Relaxed crystal structures

Na2Zn3S4 (Ibam), relaxed in r2SCAN+rVV10:
{"group": "Ibam", "cell": {"a": 5.84, "b": 9.747, "c": 12.813}, "sites": [["Na", "8j", 0.2587, 0.3763, 0], ["Zn", "4a", 0, 0, 0.25], ["Zn", "8g", 0, 0.2884, 0.25], ["S", "16k", 0.2272, 0.1312, 0.1388]]}

Li2Ru (Ibam), relaxed in r2SCAN+rVV10:
{"group": "Ibam", "cell": {"a": 4.498, "b": 7.539, "c": 19.43}, "sites": [["Li", "8j", 0.248, 0.3751, 0], ["Ru", "4a", 0, 0, 0.25], ["Ru", "8g", 0, 0.3338, 0.25], ["Li", "16k", 0.2372, 0.1261, 0.1343]]}

Li2Cu (Ibam), relaxed in r2SCAN+rVV10:
{"group": "Ibam", "cell": {"a": 4.327, "b": 7.213, "c": 18.968}, "sites": [["Li", "8j", 0.2489, 0.3751, 0], ["Cu", "4a", 0, 0, 0.25], ["Cu", "8g", 0, 0.3329, 0.25], ["Li", "16k", 0.2432, 0.1254, 0.134]]}

Na2Cd (Ibam), relaxed in r2SCAN+rVV10:
{"group": "Ibam", "cell": {"a": 5.35, "b": 8.546, "c": 23.667}, "sites": [["Na", "8j", 0.249, 0.375, 0], ["Cd", "4a", 0, 0, 0.25], ["Cd", "8g", 0, 0.3331, 0.25], ["Na", "16k", 0.2454, 0.1251, 0.1284]]}

Li2Ba2BeAs4 (Ibam), relaxed in r2SCAN+rVV10:
{"group": "Ibam", "cell": {"a": 6.384, "b": 12.653, "c": 9.967}, "sites": [["Ba", "8j", 0.2143, 0.3818, 0], ["Be", "4a", 0, 0, 0.25], ["Li", "8g", 0, 0.2624, 0.25], ["As", "16k", 0.2074, 0.1218, 0.1264]]}

Li3Ba2As4 (Ibam), relaxed in r2SCAN+rVV10:
{"group": "Ibam", "cell": {"a": 6.423, "b": 12.832, "c": 10.44}, "sites": [["Ba", "8j", 0.2287, 0.3831, 0], ["Li", "4a", 0, 0, 0.25], ["Li", "8g", 0, 0.2551, 0.25], ["As", "16k", 0.2318, 0.1307, 0.1167]]}

Li2Ba2ZnAs4 (Ibam), relaxed in r2SCAN+rVV10:
{"group": "Ibam", "cell": {"a": 6.44, "b": 12.746, "c": 10.308}, "sites": [["Ba", "8j", 0.2199, 0.3825, 0], ["Zn", "4a", 0, 0, 0.25], ["Li", "8g", 0, 0.258, 0.25], ["As", "16k", 0.224, 0.1276, 0.1217]]}

Na2Ag2SnS4 (Ibam), relaxed in r2SCAN+rVV10:
{"group": "Ibam", "cell": {"a": 6.59, "b": 9.45, "c": 13.296}, "sites": [["Na", "8j", 0.2973, 0.3766, 0], ["Sn", "4a", 0, 0, 0.25], ["Ag", "8g", 0, 0.3483, 0.25], ["S", "16k", 0.2117, 0.1256, 0.1325]]}

Li3Ba2Sb4 (Ibam), relaxed in r2SCAN+rVV10:
{"group": "Ibam", "cell": {"a": 6.749, "b": 13.494, "c": 11.527}, "sites": [["Ba", "8j", 0.2428, 0.378, 0], ["Li", "4a", 0, 0, 0.25], ["Li", "8g", 0, 0.2505, 0.25], ["Sb", "16k", 0.2509, 0.1246, 0.1226]]}
